Relaxed structures: amorphous SiO2/HfO2 with an oxide layer of 50% Ge and 50% Po

Each slab has the added oxide between SiO2 below and HfO2 above. Learned potentials melted, quenched and relaxed it. DFT then relaxed only its middle, for up to 12 steps.

A slab (Ge4Hf24O112Po4Si24), relaxed in r2SCAN:
168
Lattice="10.5 0 0 0 10.5 0 0 0 30" pbc="T T F"
O 9.397 2.346 5.464
O 0.727 4.237 5.498
O 8.346 4.826 5.471
O 1.41 1.772 5.934
Si 9.644 3.925 5.866
O 10.32 10.194 5.955
O 3.377 3.662 6.141
O 6.551 6.678 6.078
Si 10.37 1.303 6.25
Si 1.814 3.294 6.344
O 2.364 9.515 6.459
Si 7.235 5.285 6.588
O 6.019 4.172 6.733
O 4.699 8.564 6.683
Si 0.819 9.331 6.91
O 4.219 6.012 7.003
Si 4.443 4.417 7.125
Si 5.361 7.169 7.07
O 0.429 7.787 7.238
O 9.6 4.135 7.453
Si 3.451 9.07 7.587
O 9.992 1.498 7.832
O 1.483 3.366 7.942
O 7.773 5.666 8.097
O 2.749 7.837 8.425
O 0.869 9.965 8.41
O 4.112 3.984 8.65
Si 0.24 4.218 8.572
Si 1.226 7.245 8.587
O 5.928 7.349 8.598
O 4.053 10.207 8.59
O 0.948 5.666 8.683
Si 10.428 0.563 9.085
Si 7.388 6.92 9.118
O 8.115 8.415 9.136
O 6.379 0.049 9.77
Si 4.752 0.167 9.94
O 9.093 0.173 9.902
O 10.172 3.62 9.931
O 1.095 1.301 10.043
O 3.983 1.589 10.049
O 0.708 7.623 10.097
Si 7.78 9.721 10.073
Si 3.981 4.281 10.222
O 7.464 6.429 10.649
Si 2.483 1.897 10.678
O 2.613 3.518 10.733
O 5.449 3.886 10.757
O 3.728 5.808 10.771
O 4.241 9.842 11.257
O 8.025 3.638 11.389
Si 9.607 3.964 11.396
Si 0.388 6.917 11.53
O 9.957 5.549 11.58
O 7.574 9.291 11.638
Si 6.506 3.606 11.921
O 2.653 1.284 12.178
O 9.861 7.962 12.23
Si 3.328 6.22 12.293
O 1.742 6.536 12.335
O 5.952 2.184 12.522
O 10.318 3.093 12.55
Po 7.923 7.373 12.493
Si 3.284 10.328 12.484
O 4.184 7.529 12.804
O 2.035 9.388 12.891
O 6.4 4.851 12.995
O 3.775 5.041 13.337
O 0.083 0.589 13.436
O 8.305 1.957 13.736
Po 6.691 0.737 13.755
Si 9.938 2.039 13.755
O 4.293 10.4 13.805
O 6.576 8.613 14.024
Si 5.204 4.895 14.136
Si 1.067 9.981 14.105
Po 4.812 8.095 14.674
O 0.298 8.743 14.768
O 5.41 3.652 15.05
O 5.447 6.193 15.08
O 2.09 0.176 15.16
O 10.296 2.595 15.198
O 5.652 1.072 15.517
Po 9.384 5.668 15.481
Ge 3.763 0.613 15.604
O 9.231 10.406 16.145
O 3.505 2.258 16.15
Ge 10.046 8.748 16.401
O 8.32 8.08 16.538
O 0.18 6.815 16.556
O 8.005 6.652 16.698
Hf 9.432 1.71 16.834
O 7.661 2.541 16.768
Hf 5.751 3.019 16.917
O 1.39 4.413 16.936
O 4.087 10.14 17.039
Ge 2.344 2.987 17.321
O 0.964 1.785 17.433
O 0.739 9.248 17.589
O 3.814 4.003 17.802
O 6.214 4.661 17.933
O 9.432 4.418 18.336
Hf 0.634 5.456 18.461
O 5.655 1.851 18.677
Hf 1.167 0.205 18.814
O 9.603 0.795 18.759
O 2.815 1.689 18.849
O 2.642 6.538 18.935
Hf 4.421 0.253 18.971
Hf 7.863 5.456 18.998
Hf 4.454 5.437 19.088
O 6.087 6.759 19.097
O 9.555 6.87 19.069
O 2.795 9.599 19.611
O 1.54 4.132 19.724
O 5.717 9.594 19.747
O 7.271 4.138 20.326
O 0.279 9.211 20.38
Hf 6.093 2.64 20.538
O 4.35 3.982 20.471
Hf 2.428 7.824 20.474
O 8.252 9.063 20.547
Hf 9.32 0.31 20.594
Hf 2.584 2.754 20.581
Ge 9.603 7.76 20.617
Hf 6.33 8.003 20.588
O 0.852 1.274 20.863
O 7.662 1.323 21.03
O 4.304 1.382 20.986
O 7.976 6.662 21.007
O 0.71 6.788 21.028
O 4.28 6.981 20.951
O 2.539 2.641 22.653
O 6.039 2.643 22.654
O 9.533 2.645 22.655
O 2.538 7.893 22.665
O 6.04 7.895 22.666
O 9.532 7.896 22.667
O 2.541 0.114 22.85
O 6.042 0.115 22.853
O 9.54 0.116 22.853
O 2.541 5.367 22.856
O 6.043 5.368 22.858
O 9.541 5.369 22.86
Hf 0.791 1.23 23.136
Hf 4.292 1.229 23.136
Hf 7.79 1.233 23.139
Hf 4.293 6.481 23.15
Hf 0.791 6.482 23.15
Hf 7.791 6.485 23.153
Hf 2.541 3.892 24.239
Hf 6.042 3.892 24.241
Hf 9.541 3.893 24.242
Hf 2.541 9.148 24.245
Hf 6.041 9.147 24.248
Hf 9.54 9.149 24.249
O 0.79 2.599 24.607
O 4.291 2.598 24.608
O 7.789 2.6 24.613
O 0.788 7.853 24.62
O 4.29 7.852 24.622
O 7.788 7.853 24.628
O 0.794 5.04 24.673
O 4.291 5.039 24.672
O 7.793 5.041 24.674
O 0.792 10.295 24.667
O 4.29 10.295 24.668
O 7.791 10.296 24.67

A slab (Ge4Hf24O112Po4Si24), relaxed in r2SCAN:
168
Lattice="10.5 0 0 0 10.5 0 0 0 29" pbc="T T F"
O 9.19 0.723 5.045
O 6.332 1.3 5.024
O 3.861 0.31 5.188
O 1.359 10.039 5.271
O 3.289 8.157 5.451
O 3.444 5.372 5.604
Si 7.74 1.018 5.799
Si 2.856 9.693 5.834
Si 10.483 0.13 5.916
Si 4.929 1.329 5.878
O 4.402 2.863 5.958
Si 3.821 6.833 6.23
O 5.456 6.79 6.247
O 7.414 4.981 6.517
O 1.947 3.514 6.603
Si 3.469 4.04 6.553
O 8.003 7.577 6.613
O 7.447 10.14 6.58
O 0.426 1.409 6.786
O 7.867 2.301 6.785
O 9.841 3.925 6.751
O 9.927 9.384 6.789
Si 6.879 6.454 6.942
Si 0.567 2.962 7.178
Si 8.284 3.799 7.213
Si 8.409 9.022 7.218
O 5.157 0.792 7.412
O 3.045 9.826 7.464
O 3.082 6.84 7.709
O 3.98 4.497 8.059
O 5.314 8.679 8.232
Si 4.472 10.071 8.237
O 6.716 6.516 8.561
O 0.556 2.949 8.796
O 8.104 3.951 8.805
O 8.279 9.181 8.81
Si 3.39 5.817 8.893
O 8.226 1.319 9.406
Si 5.716 7.48 9.355
O 4.186 0.001 9.759
O 2.06 5.822 9.825
O 4.481 6.537 9.828
O 2.776 2.207 9.902
Si 8.143 2.843 9.979
Si 8.145 10.308 9.978
Si 1.179 2.308 10.184
O 0.827 0.695 10.499
O 0.888 8.256 10.592
Si 3.877 1.3 10.673
O 9.56 2.969 10.75
O 6.45 7.747 10.746
O 10.293 5.695 10.916
Si 1.126 6.645 10.884
O 6.813 10.257 10.862
O 5.135 2.23 10.973
O 7.163 3.344 11.107
O 9.291 9.808 11.063
Si 0.419 9.756 11.176
O 1.185 3.438 11.493
Si 10.208 4.2 11.577
O 3.318 0.787 12.121
Si 5.99 2.909 12.243
Po 6.994 8.767 12.339
O 1.756 6.55 12.406
O 0.855 9.742 12.733
O 7.772 6.841 12.854
O 5.032 9.012 12.874
O 9.393 4.397 12.973
O 6.738 1.67 13.117
O 6.305 4.34 13.077
O 4.411 2.982 13.226
Ge 7.798 5.205 13.314
O 4.261 6.5 13.404
Si 3.589 1.59 13.507
Po 2.753 5.152 13.534
Ge 4.095 8.135 14.028
O 2.193 1.959 14.192
Si 1.024 9.368 14.281
O 4.545 0.721 14.546
O 0.251 7.998 14.63
O 2.655 9.078 14.625
Po 6.395 1.468 15.139
O 7.884 5.056 15.062
O 0.423 0.018 15.255
O 2.59 5.986 15.338
O 7.695 10.363 15.307
O 0.828 3.986 15.357
O 8.319 7.875 15.612
O 4.89 8.251 15.608
O 9.454 2.107 15.744
Hf 1.089 1.992 15.846
Si 9.869 7.621 15.94
Hf 9.338 4.14 16.049
O 10.269 6.121 16.416
O 2.715 0.866 16.604
Hf 6.751 8.551 16.592
O 5.653 0.072 16.718
Hf 9.176 0.21 16.841
Hf 3.673 9.592 16.83
Hf 1.696 5.149 16.954
O 5.111 2.769 17.202
O 2.457 3.266 17.186
Po 5.812 4.884 17.151
O 10.214 8.667 17.171
O 7.761 3.882 17.318
O 6.876 6.741 17.599
O 0.205 1.157 17.748
Ge 3.595 2.024 17.687
O 2.524 8.246 17.693
O 0.019 3.901 17.797
O 3.903 5.714 17.918
O 7.784 1.373 17.952
O 7.727 9.474 18.033
O 5.047 8.821 18.221
Hf 6.155 0.3 18.703
O 4.048 0.631 18.66
O 1.197 5.87 18.81
Hf 0.661 8.074 19.004
O 6.3 4.677 19.13
Hf 4.011 7.292 19.14
Hf 7.706 3.022 19.182
O 0.61 9.926 19.486
Ge 0.505 1.15 19.559
Hf 7.602 6.382 19.553
Hf 0.318 4.309 19.726
O 1.718 2.437 19.802
O 8.884 4.716 19.786
O 9.331 7.437 19.842
O 6.135 1.98 19.864
O 9.547 2.223 19.964
O 5.858 7.291 20.049
O 2.35 7.726 20.098
O 0.549 0.82 21.64
O 4.045 0.821 21.642
O 7.548 0.82 21.641
O 0.549 6.071 21.644
O 4.046 6.07 21.645
O 7.545 6.072 21.645
O 0.546 3.342 21.833
O 4.047 3.342 21.837
O 7.547 3.342 21.836
O 0.546 8.592 21.835
O 4.05 8.595 21.834
O 7.546 8.592 21.838
Hf 2.296 2.224 22.126
Hf 5.796 2.225 22.126
Hf 9.297 2.224 22.125
Hf 2.298 7.475 22.128
Hf 5.795 7.473 22.131
Hf 9.297 7.474 22.13
Hf 0.547 4.808 23.223
Hf 4.046 4.808 23.226
Hf 7.547 4.808 23.224
Hf 0.547 10.059 23.222
Hf 4.048 10.059 23.223
Hf 7.547 10.058 23.224
O 2.296 0.848 23.598
O 5.798 0.842 23.593
O 9.297 0.844 23.594
O 2.297 6.099 23.601
O 5.794 6.094 23.601
O 9.297 6.095 23.598
O 2.294 3.657 23.652
O 5.798 3.653 23.655
O 9.297 3.655 23.653
O 2.298 8.909 23.651
O 5.796 8.902 23.66
O 9.298 8.905 23.656

A slab (Ge4Hf24O112Po4Si24), relaxed in r2SCAN:
168
Lattice="10.5 0 0 0 10.5 0 0 0 29" pbc="T T F"
O 3.067 4.83 5.033
O 4.667 7.1 5.101
O 5.625 4.54 5.153
O 2.52 8.545 5.229
O 5.421 1.825 5.414
O 1.335 2.779 5.443
Si 4.436 5.567 5.547
O 4.965 9.688 5.546
O 0.708 10.421 5.486
O 0.04 7.7 5.563
O 9.241 5.176 5.674
Si 4.02 8.399 5.838
O 3.071 0.876 5.935
O 7.597 3.036 5.912
Si 1.106 8.886 5.946
Si 1.522 1.25 6.049
Si 5.995 3.208 6.018
Si 2.011 4.146 6.075
Si 4.64 0.647 6.18
Si 10.241 6.297 6.341
O 1.077 5.396 6.529
Si 8.636 4.002 6.643
O 4.352 5.691 7.168
O 7.201 8.6 7.301
O 9.753 3.099 7.384
O 2.792 3.655 7.429
O 5.402 3.393 7.542
O 3.855 8.33 7.467
O 1.115 1.322 7.594
O 1.316 8.785 7.573
O 5.012 0.699 7.764
O 7.817 4.798 7.799
O 9.558 6.74 7.761
Si 4.153 4.334 8.027
Si 10.461 2.067 8.402
Si 2.661 8.774 8.49
Si 8.626 5.834 8.729
Si 7.148 8.402 8.816
O 9.448 0.937 8.942
Si 4.785 10.38 9.108
O 3.143 10.143 9.169
O 7.547 6.868 9.411
O 5.742 9.144 9.486
O 4.226 4.452 9.609
O 0.371 2.866 9.831
O 9.61 5.171 9.831
O 2.573 7.743 9.757
O 8.272 9.231 9.803
Si 8.627 0.262 10.148
O 4.779 1.028 10.262
O 7.394 1.218 10.531
Si 10.318 4.114 10.825
Si 4.455 3.944 11.118
Si 5.987 1.446 11.246
Si 2.535 8.259 11.298
O 1.37 9.456 11.325
Po 2.068 1.412 11.406
O 9.528 0.064 11.501
O 5.781 3.035 11.467
O 3.204 3.05 11.558
O 1.131 4.65 11.608
Po 10.033 8.617 11.809
O 3.917 8.926 11.825
O 9.185 3.757 11.946
O 4.583 5.271 12.024
O 1.772 7.207 12.239
O 5.738 0.449 12.519
O 7.204 5.442 12.496
O 0.845 1.969 12.815
Si 4.386 10.092 12.883
O 3.163 0.669 12.969
Si 8.63 4.887 13.017
O 9.812 6.038 13.109
Si 5.726 5.512 13.18
Po 1.422 5.512 13.495
O 5.575 7.033 13.673
O 10.165 8.912 13.728
O 2.627 3.655 14.24
O 4.557 9.467 14.344
O 5.467 4.44 14.358
O 8.322 4.299 14.486
Hf 1.002 2.204 14.806
O 7.65 9.953 14.792
Ge 4.495 7.738 14.853
Po 4.368 2.821 15.022
O 2.999 6.957 15.012
O 0.249 4.043 15.056
Ge 9.376 9.742 15.104
O 10.254 0.726 15.212
Si 9.283 4.344 15.807
Ge 6.474 9.83 16.094
O 2.424 1.885 16.153
O 5.679 8.149 16.151
O 5.811 0.935 16.25
O 9.366 8.54 16.312
O 8.911 3.012 16.642
O 9.303 5.703 16.603
O 4.778 3.413 16.874
O 6.981 9.436 17.744
Hf 9.624 7.356 17.843
O 0.854 8.697 18.034
O 0.278 0.999 18.094
Hf 5.859 2.039 18.07
O 0.583 3.386 18.114
O 0.878 6.204 18.103
O 4.188 6.307 18.141
O 4.006 8.847 18.085
Hf 2.164 2.044 18.227
Ge 9.458 2.332 18.221
O 4.053 1.175 18.29
O 7.852 1.401 18.265
O 7.589 6.678 18.274
Hf 5.799 7.687 18.369
Hf 2.44 7.574 18.565
O 6.022 3.834 19.126
O 2.712 3.674 19.309
O 9.065 3.654 19.411
O 9.199 8.886 19.354
Hf 0.673 4.848 19.516
Hf 4.252 4.927 19.564
Hf 7.662 5.133 19.604
Hf 0.485 10.007 19.578
Hf 4.095 10.129 19.637
Hf 7.677 10.242 19.581
O 5.873 8.942 19.914
O 2.206 0.91 19.965
O 5.894 0.999 19.971
O 9.5 6.109 19.996
O 2.372 8.901 20.048
O 2.425 6.12 20.094
O 5.874 6.22 20.102
O 9.394 0.838 20.163
O 0.635 5.015 21.715
O 4.133 5.013 21.717
O 7.632 5.014 21.715
O 0.634 10.265 21.713
O 4.133 10.263 21.715
O 7.634 10.264 21.712
O 0.635 2.292 21.908
O 4.135 2.291 21.909
O 7.634 2.291 21.907
O 0.635 7.541 21.909
O 4.134 7.54 21.912
O 7.635 7.54 21.908
Hf 2.384 1.178 22.198
Hf 5.884 1.178 22.197
Hf 9.385 1.178 22.197
Hf 2.383 6.427 22.2
Hf 5.884 6.427 22.2
Hf 9.385 6.427 22.199
Hf 0.635 3.763 23.298
Hf 4.135 3.763 23.299
Hf 7.634 3.763 23.298
Hf 0.635 9.014 23.298
Hf 4.135 9.013 23.299
Hf 7.635 9.013 23.296
O 2.385 2.616 23.723
O 5.884 2.617 23.723
O 9.384 2.616 23.721
O 2.381 5.058 23.675
O 5.884 5.059 23.674
O 9.384 5.056 23.671
O 2.384 7.867 23.724
O 5.886 7.868 23.722
O 9.384 7.866 23.723
O 2.382 10.308 23.672
O 5.885 10.309 23.671
O 9.383 10.307 23.669

A slab (Ge4Hf24O112Po4Si24), relaxed in r2SCAN:
168
Lattice="10.5 0 0 0 10.5 0 0 0 29" pbc="T T F"
O 4.816 9.271 5.044
O 5.303 1.534 5.17
O 2.946 6.941 5.267
O 7.318 10.379 5.255
O 1.127 8.597 5.358
O 5.71 4.229 5.471
Si 5.718 0.02 5.617
O 1.994 0.681 5.687
O 0.053 6.23 5.834
O 5.503 6.865 5.752
Si 4.252 7.87 5.76
O 3.381 3.003 6.018
O 7.854 5.862 5.97
Si 1.434 7.113 5.953
O 9.991 10.393 5.961
O 0.699 2.908 6.127
Si 5.011 2.874 6.052
O 8.59 2.023 6.245
Si 1.025 9.971 6.186
Si 8.499 0.38 6.267
Si 6.28 5.552 6.258
Si 2.096 2.129 6.443
Si 9.253 5.872 6.802
Si 9.8 2.844 6.974
O 5.594 0.103 7.241
O 3.852 8.416 7.226
O 9.397 4.352 7.341
O 5.571 2.79 7.597
O 1.685 7.072 7.572
O 1.512 9.627 7.716
O 8.112 10.235 7.71
O 6.005 5.307 7.859
O 2.183 1.842 8.048
O 9.069 6.907 8.065
Si 2.499 8.381 8.108
O 10.091 1.973 8.311
Si 6.66 10.375 8.422
Si 5.738 3.947 8.735
Si 0.969 1.731 9.129
O 6.317 9.031 9.265
O 6.55 0.997 9.57
Si 9.381 7.176 9.635
O 2.841 8.312 9.646
O 6.973 3.491 9.718
O 10.464 8.373 9.684
O 4.555 4.339 9.762
O 1.025 0.335 9.901
O 1 2.893 10.231
O 9.841 5.816 10.42
O 8.13 7.688 10.496
Si 6.69 2.173 10.648
Si 6.727 8.426 10.706
Si 0.311 9.619 10.667
O 5.697 7.267 11.134
Si 2.799 8.48 11.24
Si 4.475 3.939 11.343
O 9.497 10.181 11.359
O 5.288 2.521 11.454
O 3.986 9.555 11.547
O 2.93 3.871 11.628
Si 1.482 3.238 11.716
O 1.376 9.037 11.739
O 7.737 1.786 11.804
O 3.06 7.041 11.947
Si 9.763 5.298 11.953
O 6.795 9.514 11.96
O 0.537 4.383 12.324
O 8.481 4.375 12.386
O 5.038 5.031 12.455
Ge 4.707 6.756 12.461
O 1.542 1.922 12.661
Po 8.414 0.253 12.99
O 9.739 6.588 12.957
Po 4.873 9.957 13.311
Si 8.295 3.613 13.83
O 4.813 7.954 13.806
O 3.059 0.16 13.978
Si 2.491 1.676 13.978
O 9.117 2.173 13.975
O 3.656 2.787 13.985
O 6.739 3.467 14.177
Ge 9.052 6.351 14.547
O 7.343 6.684 14.603
O 6.895 0.127 14.772
O 9.1 4.591 14.934
O 9.919 10.216 15.041
Hf 4.992 3.683 15.138
O 1.566 1.922 15.293
O 4.603 5.776 15.291
O 9.729 7.398 15.69
O 2.108 8.571 15.813
Po 10.062 1.439 15.99
O 5.238 1.945 16.137
Ge 6.708 1.087 16.226
O 1.827 5.835 16.175
Hf 6.298 6.432 16.228
Hf 3.319 7.159 16.448
O 8.059 2.178 16.609
Hf 0.345 8.728 16.567
O 5.287 8.116 16.68
O 3.464 3.588 16.835
Po 1.461 3.98 16.778
O 6.22 4.377 16.819
O 10.345 0.024 17.619
O 6.646 0.107 17.725
O 7.53 6.156 17.834
O 3.582 0.317 17.896
O 4.045 5.8 17.914
O 10.169 4.791 17.967
Hf 8.213 4.039 18.172
O 0.538 7.67 18.185
O 3.24 8.159 18.337
Hf 4.91 9.428 18.331
O 1.309 2.243 18.423
Hf 4.851 3.943 18.424
Ge 2.779 1.35 19.014
O 6.591 3.001 18.999
O 9.032 2.385 19.091
O 3.803 2.663 19.442
Hf 10.406 6.328 19.429
Hf 10.379 0.978 19.488
Hf 7.102 1.129 19.584
Hf 3.667 6.694 19.644
O 5.479 7.887 19.602
Hf 7.23 6.848 19.725
O 8.908 7.695 19.829
O 5.473 0.022 20.008
O 1.765 0.243 20.006
O 8.55 5.094 19.969
O 5.233 5.242 20.026
O 1.826 5.715 19.952
O 8.713 10.497 20.061
O 0.029 1.197 21.703
O 3.529 1.202 21.697
O 7.025 1.198 21.699
O 0.026 6.447 21.708
O 7.027 6.448 21.708
O 3.531 6.452 21.705
O 0.03 3.921 21.899
O 3.524 3.925 21.9
O 7.025 3.924 21.899
O 0.026 9.172 21.895
O 3.525 9.176 21.903
O 7.028 9.171 21.898
Hf 1.777 5.036 22.192
Hf 5.276 5.038 22.193
Hf 8.779 5.037 22.19
Hf 1.775 10.288 22.184
Hf 5.278 10.286 22.186
Hf 8.776 10.287 22.185
Hf 3.526 2.449 23.285
Hf 0.027 2.451 23.286
Hf 7.025 2.45 23.283
Hf 0.027 7.704 23.287
Hf 3.526 7.702 23.289
Hf 7.028 7.699 23.29
O 1.784 1.155 23.658
O 5.278 1.155 23.657
O 8.77 1.159 23.655
O 1.775 3.596 23.718
O 5.272 3.596 23.713
O 8.778 3.598 23.71
O 1.783 6.408 23.661
O 5.277 6.405 23.667
O 8.778 6.407 23.663
O 1.772 8.849 23.712
O 5.278 8.845 23.711
O 8.777 8.849 23.711

A slab (Ge4Hf24O112Po4Si24), relaxed in r2SCAN:
168
Lattice="10.5 0 0 0 10.5 0 0 0 29" pbc="T T F"
O 3.835 1.949 5.077
O 5.42 7.312 5.076
O 7.179 9.641 5.238
O 4.566 9.791 5.16
O 4.214 4.76 5.324
O 2.009 0.063 5.511
O 2.869 7.014 5.615
O 0.617 8.298 5.568
Si 5.799 8.831 5.642
O 9.753 10.49 5.569
Si 3.579 0.453 5.72
O 0.619 5.64 5.703
Si 4.319 6.324 5.82
O 7.817 1.751 5.927
Si 3.627 3.347 5.923
Si 8.202 0.136 6.05
O 2.006 3.444 6.101
Si 0.658 9.84 6.065
O 9.778 3.491 6.211
Si 1.352 7.005 6.164
Si 0.667 4.243 6.534
Si 8.435 2.931 6.911
O 5.976 8.555 7.235
O 3.978 0.544 7.299
O 4.425 3.103 7.319
O 7.401 4.099 7.434
O 4.625 6.351 7.422
O 8.092 10.269 7.644
O 0.725 9.852 7.674
O 1.272 7.04 7.797
O 0.771 4.534 8.132
Si 4.677 1.736 8.157
Si 5.634 7.336 8.248
O 8.822 2.155 8.278
O 6.238 1.427 8.481
Si 7.788 0.97 8.693
O 6.863 6.361 8.698
Si 7.027 4.752 8.898
Si 0.873 5.981 8.923
Si 0.775 10.225 9.244
O 0.564 1.34 9.388
O 4.927 7.957 9.537
O 4.072 2.068 9.627
O 5.665 4.165 9.571
O 10.046 6.563 9.691
O 10.054 9.434 9.937
O 8.173 4.327 9.971
O 2.051 6.011 10.049
O 7.965 0.323 10.141
O 2.055 9.906 10.235
Si 5.053 3.004 10.518
Si 0.513 1.837 10.941
O 6.277 2.065 11.08
O 10.395 3.339 11.071
Si 9.039 10.052 11.128
Si 9.732 7.045 11.233
Si 9.001 4.141 11.342
O 2.035 1.69 11.488
Si 2.136 6.717 11.497
Si 2.679 0.162 11.578
Po 5.117 8.357 11.585
O 8.787 8.362 11.636
O 4.279 10.382 11.585
O 10.07 0.741 11.726
O 4.318 3.536 11.835
O 3.138 7.94 11.776
O 9.233 5.642 11.911
O 0.685 7.295 11.972
O 5.273 6.207 12.118
O 8.246 3.291 12.546
O 7.881 10.49 12.54
O 2.496 5.545 12.578
Ge 4.191 5.031 12.715
Po 6.997 1.741 12.885
O 2.208 10.33 13.153
O 5.74 8.57 13.781
O 7.859 6.522 14.022
Po 7.619 8.49 14.314
O 2.594 2.263 14.355
O 4.222 4.485 14.371
Si 2.626 0.621 14.509
Po 1.157 6.564 14.788
O 10.351 8.117 14.797
O 4.183 0.233 14.882
Si 3.384 3.386 15.239
O 10.248 5.358 15.42
O 1.687 0.205 15.776
Hf 8.34 5.814 15.837
O 6.695 0.745 16.102
O 4.466 2.608 16.154
O 2.356 4.216 16.191
O 9.12 10.41 16.21
Ge 4.98 0.936 16.281
O 7.462 4.13 16.256
O 7.473 7.687 16.253
Hf 0.271 9.36 16.347
O 1.829 7.61 16.408
Ge 7.948 0.407 17.442
O 8.646 2.1 17.678
O 4.277 0.248 17.751
O 8.763 6.025 17.84
O 9.646 8.5 17.83
Ge 7.565 3.511 17.874
O 0.834 2.248 18.071
O 0.77 5.792 18.129
O 6.208 6.128 18.125
O 6.14 2.603 18.174
Hf 1.879 4.087 18.156
O 1.406 9.467 18.232
O 6.85 9.605 18.192
Hf 2.123 7.355 18.422
Hf 7.564 7.642 18.355
Hf 2.325 0.807 18.619
O 3.224 2.725 18.802
O 3.209 5.56 18.761
O 3.863 8.012 19.099
O 8.976 0.314 19.154
O 8.624 3.958 19.313
Hf 9.918 2.198 19.487
Hf 9.852 5.77 19.56
Hf 4.979 6.075 19.585
Hf 10.179 9.232 19.618
Hf 5.108 9.616 19.551
Hf 4.962 2.342 19.719
O 0.66 4.053 20.023
O 8.855 7.571 19.978
O 3.584 0.478 20.073
O 0.821 0.662 20.117
O 0.959 7.547 20.077
O 6.163 7.793 20.094
O 6.16 0.737 20.183
O 5.674 4.21 20.171
O 4.883 2.41 21.769
O 10.138 2.394 21.77
O 4.886 5.9 21.769
O 10.142 5.897 21.771
O 4.885 9.397 21.762
O 10.135 9.403 21.765
O 2.162 2.404 21.968
O 7.412 2.403 21.964
O 2.165 5.901 21.965
O 7.417 5.898 21.958
O 2.162 9.402 21.957
O 7.409 9.399 21.968
Hf 1.049 7.652 22.248
Hf 1.047 0.651 22.251
Hf 6.299 0.652 22.25
Hf 1.049 4.152 22.256
Hf 6.296 4.152 22.254
Hf 6.298 7.647 22.25
Hf 3.633 9.401 23.345
Hf 8.885 9.398 23.35
Hf 3.633 2.403 23.355
Hf 8.883 2.399 23.352
Hf 3.634 5.902 23.354
Hf 8.882 5.897 23.352
O 10.176 0.647 23.724
O 4.925 0.653 23.717
O 10.176 4.147 23.726
O 4.927 4.154 23.729
O 4.926 7.652 23.721
O 10.176 7.654 23.718
O 2.486 0.65 23.776
O 7.736 0.652 23.778
O 2.485 4.155 23.785
O 7.735 4.152 23.78
O 7.736 7.644 23.778
O 2.486 7.655 23.775
